Relaxed surfaces of Tl4K4Al6Si6O24ClF (P23)

Miller indices refer to the conventional cell with roughly a = 9.3 Å. A slab's termination, or an adsorbate's site, needn't be the most stable one. Unless it was free, the lattice is the bulk crystal's, which may come from another functional.

A (110) slab (12 Al, 2 Cl, 2 F, 8 K, 48 O, 12 Si and 8 Tl atoms), relaxed in r2SCAN with the first 34 atoms held:
92
Lattice="9.2963 0 0 0 13.147 0 0 0 28.7161" pbc="T T F"
Tl 1.697 0 12.02
O 1.34 4.429 12.018
K 6.207 6.574 12.215
O 7.863 9.041 12.209
O 3.242 10.641 12.226
O 3.323 2.449 12.284
O 7.957 4.172 12.275
O 4.467 0.066 12.459
O 9.075 6.516 12.489
Si 4.648 1.651 12.769
Si 0 4.938 12.784
Al 0 8.221 12.772
Al 4.648 11.508 12.781
Cl 0 0 14.42
O 4.83 1.961 14.354
Tl 7.599 2.4 14.42
K 3.089 4.368 14.42
O 0.221 4.642 14.363
F 4.648 6.574 14.42
K 3.089 8.779 14.42
Tl 7.599 10.747 14.42
O 0.221 8.505 14.477
O 4.83 11.186 14.486
Al 4.648 1.639 16.059
Al 0 4.926 16.067
Si 0 8.209 16.056
Si 4.648 11.496 16.071
O 9.075 6.631 16.351
O 4.467 13.081 16.381
O 3.242 2.506 16.613
O 7.863 4.106 16.631
K 6.207 6.574 16.625
O 7.957 8.975 16.565
O 3.323 10.698 16.556
Tl 7.098 8.889 7.216
Tl 7.29 3.958 7.412
K 2.951 2.276 7.816
O 5.011 8.866 7.929
K 3.391 10.874 7.91
O 0.293 1.97 7.981
O 5.016 4.227 8.083
F 4.007 0.029 8.567
Cl 7.927 6.536 8.783
Si 9.223 1.677 9.475
Si 4.613 4.83 9.507
Al 4.64 8.178 9.451
O 4.352 6.451 9.638
O 8.935 0.029 9.786
Tl 1.559 6.451 9.822
K 6.056 0.169 9.929
O 3.165 4.128 9.932
O 7.835 2.411 9.974
O 3.152 9.011 10.029
O 7.705 10.567 10.02
Al 9.108 11.52 10.002
O 1.32 10.837 10.369
O 1.169 2.036 10.513
O 5.726 4.458 10.649
O 5.815 8.701 10.669
Al 2.264 3.256 11.119
Al 6.918 3.317 11.14
Si 2.336 9.791 11.156
Si 6.845 9.79 11.185
O 6.13 10.983 12.045
O 6.046 2.103 12.096
O 1.475 8.772 12.071
Tl 1.685 13.059 16.718
O 1.343 8.606 16.914
O 5.918 10.974 16.927
O 5.971 2.256 17.047
O 1.428 4.437 16.966
Si 2.328 3.293 17.685
Si 6.967 3.321 17.721
Al 2.217 9.939 17.67
Al 7.034 9.906 17.713
O 1.139 11.079 18.319
O 6.123 4.501 18.518
O 5.957 8.642 18.486
O 1.42 2.276 18.554
K 6.299 13.034 18.688
O 7.855 2.527 18.821
O 3.222 4.1 18.803
Tl 1.051 6.707 18.751
Al 9.244 1.556 18.924
O 3.225 9.011 18.856
O 7.868 10.802 18.881
Al 4.605 4.984 19.016
Si 4.543 8.202 18.957
O 8.994 13.084 19.18
O 4.413 6.662 19.332
Si 9.283 11.427 19.478
O 0.369 11.078 20.926

A (210) slab (18 Al, 3 Cl, 3 F, 12 K, 72 O, 18 Si and 12 Tl atoms), relaxed in r2SCAN with the first 72 atoms held:
138
Lattice="9.2963 0 0 0 20.7873 0 0 0 30.6735" pbc="T T F"
O 1.434 7.516 12.058
O 9.075 9.837 12.266
Si 0 1.044 12.504
K 6.207 2.776 12.481
Si 2.335 6.236 12.495
Si 6.962 6.236 12.495
K 6.207 9.696 12.508
Si 0 11.428 12.485
Cl 0 16.63 12.495
O 9.075 2.635 12.723
O 1.434 4.957 12.931
O 4.83 18.511 13.052
O 7.957 11.994 13.21
O 7.863 5.119 13.256
Tl 7.599 18.906 13.254
O 1.34 11.669 13.372
Al 0 4.163 13.531
Si 4.648 14.542 13.539
O 6.054 7.027 13.581
O 3.323 13.631 13.747
O 3.242 6.631 13.779
O 0.221 0.265 13.908
K 3.089 20.774 13.876
O 5.973 13.829 14.142
O 4.467 15.947 14.334
Tl 1.697 9.074 14.375
F 4.648 2.079 14.573
Al 4.648 7.278 14.579
Al 2.318 12.472 14.573
Al 6.978 12.472 14.573
Al 4.648 17.667 14.568
O 4.467 8.998 14.813
Tl 1.697 15.871 14.771
O 5.973 11.116 15.004
O 0.221 3.893 15.238
K 3.089 4.171 15.271
O 3.323 11.314 15.4
O 3.242 18.314 15.368
Si 4.648 10.403 15.608
O 6.054 17.918 15.566
Al 0 20.782 15.615
O 1.34 13.276 15.774
Tl 7.599 6.038 15.893
O 7.957 12.951 15.937
O 7.863 19.826 15.891
O 4.83 6.434 16.095
O 1.434 19.988 16.215
O 9.075 1.522 16.424
Si 0 3.113 16.643
K 6.207 15.248 16.639
K 6.207 1.381 16.665
Cl 0 8.315 16.652
Si 0 13.516 16.662
Si 2.335 18.709 16.652
Si 6.962 18.709 16.652
O 9.075 15.108 16.881
O 1.434 17.429 17.089
O 4.83 10.196 17.209
O 7.957 3.679 17.368
Tl 7.599 10.592 17.411
O 7.863 17.591 17.414
O 1.34 3.354 17.53
Si 4.648 6.227 17.696
Al 0 16.635 17.689
O 6.054 19.499 17.738
O 3.323 5.316 17.904
O 3.242 19.103 17.936
K 3.089 12.459 18.034
O 0.221 12.737 18.066
O 5.973 5.514 18.3
Tl 1.697 0.759 18.533
O 4.467 7.632 18.492
O 4.618 3.969 9.166
O 3.331 1.425 9.596
Si 4.521 2.513 9.902
O 5.943 1.703 9.963
K 2.122 9.795 10.303
Tl 1.45 3.477 10.471
O 6.037 19.365 10.749
Al 4.524 4.848 10.752
Al 2.932 0.333 10.892
Al 6.393 0.314 10.902
O 3.233 19.36 10.981
O 0.263 12.073 11.05
Tl 3.128 16.366 11.139
O 3.182 5.877 11.16
F 4.186 10.567 11.162
K 2.981 12.787 11.287
O 4.072 3.193 11.369
O 6.009 5.444 11.436
Tl 7.632 14.113 11.431
O 1.412 0.812 11.639
O 7.937 0.547 11.707
O 7.827 7.348 11.698
Si 4.707 19.382 11.688
O 4.706 0.283 11.894
O 4.745 14.81 11.94
Al 9.198 8.186 12.113
Al 4.661 19.789 18.645
Al 6.932 4.103 18.701
Al 4.604 9.36 18.729
F 4.595 14.498 18.736
Al 2.339 4.098 18.784
O 5.91 2.723 18.856
Tl 1.745 7.345 18.925
O 4.476 0.557 19.276
O 0.292 16.294 19.329
O 3.338 2.874 19.482
O 3.188 9.996 19.509
O 6.003 9.603 19.735
Si 4.746 2.113 19.831
Al 9.266 12.548 19.804
O 1.262 4.945 19.873
O 7.867 4.715 20.012
O 7.935 11.389 20.028
K 2.788 16.359 19.996
O 1.428 11.753 20.349
Cl 8.379 20.203 20.31
Tl 6.546 18.127 20.36
O 8.756 14.037 20.491
K 6.283 6.802 20.674
Si 9.045 15.656 20.736
Si 6.982 10.348 20.788
Si 2.271 10.461 20.768
K 6.166 14.035 20.754
Si 9.24 4.982 20.86
O 7.556 16.295 21.029
O 1.356 9.181 21.22
O 5.228 2.208 21.348
O 9.123 6.617 21.279
Al 9.248 8.285 21.424
O 7.783 9.128 21.528
Tl 7.571 2.179 21.822
O 0.933 15.851 21.784
O 6.102 11.165 21.902
O 3.217 10.804 22.049
O 9.244 3.998 22.103
Al 4.697 10.897 22.821

A (211) slab (18 Al, 3 Cl, 3 F, 12 K, 72 O, 18 Si and 12 Tl atoms), relaxed in r2SCAN with the first 50 atoms held:
138
Lattice="13.147 0 0 0 16.1017 0 0 0 26.8635" pbc="T T F"
O 9.08 3.663 11.493
O 4.106 11.712 11.46
O 4.125 3.663 11.592
O 8.975 11.712 11.575
Tl 2.4 9.755 12.522
Tl 10.747 9.755 12.522
K 2.205 1.783 12.634
K 10.942 1.783 12.634
O 6.507 4.18 12.627
O 2.136 6.816 12.608
O 6.631 12.184 12.612
O 11.002 14.914 12.593
O 10.954 6.816 12.707
K 6.574 7.151 12.658
O 2.211 14.914 12.707
Tl 6.574 15.122 12.883
Si 4.923 4.032 12.954
Al 8.213 4.022 12.961
Al 4.926 12.08 12.956
Si 8.209 12.07 12.963
O 4.437 5.448 13.575
O 8.767 5.542 13.608
O 8.718 13.469 13.615
O 4.362 13.577 13.653
F 0 2.684 13.907
K 0 5.384 13.907
Al 3.287 6.712 13.912
Si 9.86 6.703 13.899
Cl 0 10.734 13.907
Tl 0 13.674 13.907
Si 3.287 14.766 13.916
Al 9.86 14.757 13.903
O 4.067 0.081 14.026
O 4.613 2.843 14.017
O 9.041 8.102 14.014
O 9.022 0.174 14.059
O 8.535 2.734 14.094
O 4.172 8.21 14.052
O 4.642 10.815 14.121
O 8.505 10.909 14.055
O 6.516 9.03 14.842
O 6.64 0.978 14.891
Al 4.934 1.345 14.854
Si 8.224 1.336 14.861
Si 4.938 9.399 14.852
Al 8.221 9.389 14.859
O 10.679 6.345 15.256
O 2.506 14.397 15.288
O 2.401 6.345 15.37
O 10.698 14.397 15.387
Tl 6.914 13.173 7.579
O 2.471 0.757 7.897
O 10.558 8.872 7.894
Tl 4.169 15.324 8.37
Tl 0.223 4.476 8.746
K 8.835 7.276 8.723
O 0.107 1.708 8.858
O 12.995 9.713 8.866
O 4.563 12.259 8.91
O 8.37 12.263 8.924
O 8.525 4.367 9.041
O 4.801 4.499 9.049
K 12.981 12.476 9.045
Si 1.727 1.355 9.15
K 4.51 7.141 9.066
Si 11.35 9.419 9.118
Al 11.714 1.489 9.495
O 2.251 2.849 9.645
O 10.774 2.89 9.64
Al 1.34 9.556 9.59
Tl 6.6 3.641 9.658
O 2.311 10.931 9.714
O 10.883 10.86 9.762
Al 9.685 12.146 10.015
Si 3.44 12.163 10.015
Cl 6.646 1.192 10.079
Al 3.424 4.071 10.076
Si 9.753 4.111 10.096
K 6.58 10.769 10.146
O 10.646 5.46 10.185
O 2.486 5.567 10.215
F 6.568 7.949 10.163
O 2.514 13.526 10.181
O 10.71 13.604 10.223
O 1.896 8.076 10.252
O 11.283 0.125 10.369
O 1.786 0.333 10.433
O 11.335 8.303 10.369
Al 11.513 6.725 11.046
Si 11.491 14.73 11.043
Al 1.655 14.792 11.041
O 0.074 6.228 11.075
Si 1.637 6.654 11.062
O 13.085 14.375 11.053
K 0.231 1.523 16.13
K 8.721 12.476 16.326
K 4.523 12.633 16.342
O 8.698 1.426 16.427
O 4.38 9.615 16.376
O 4.335 1.541 16.46
Tl 4.528 4.341 16.491
Tl 8.635 4.731 16.483
O 0.054 6.82 16.469
O 8.834 9.654 16.467
O 13.117 14.775 16.484
Tl 12.998 9.56 16.628
Si 11.523 14.743 16.736
Si 1.642 6.648 16.762
Al 11.459 6.695 16.772
Al 1.711 14.77 16.786
F 6.656 13.695 16.893
O 11.118 0.116 17.306
O 2.149 0.24 17.299
O 10.969 8.272 17.328
Al 10.086 1.439 17.373
Cl 6.529 6.506 17.447
O 2.18 8.02 17.465
Al 3.129 9.4 17.461
Si 9.79 9.35 17.738
Si 3.407 1.189 17.789
O 11.091 5.339 17.797
O 1.944 5.443 17.802
O 2.118 13.373 17.801
O 11.14 13.602 17.838
K 6.379 16.015 17.787
O 10.662 10.77 17.967
O 2.65 2.671 18.051
O 12.997 3.459 18.061
O 10.468 2.833 18.217
Al 1.495 3.856 18.152
O 2.571 10.79 18.28
Al 11.666 12.061 18.275
Si 11.54 4.022 18.63
Si 1.706 12.102 18.643
O 0.129 11.806 18.781
O 4.277 0.633 18.949
Tl 6.725 8.986 18.858
O 8.961 8.977 19.03
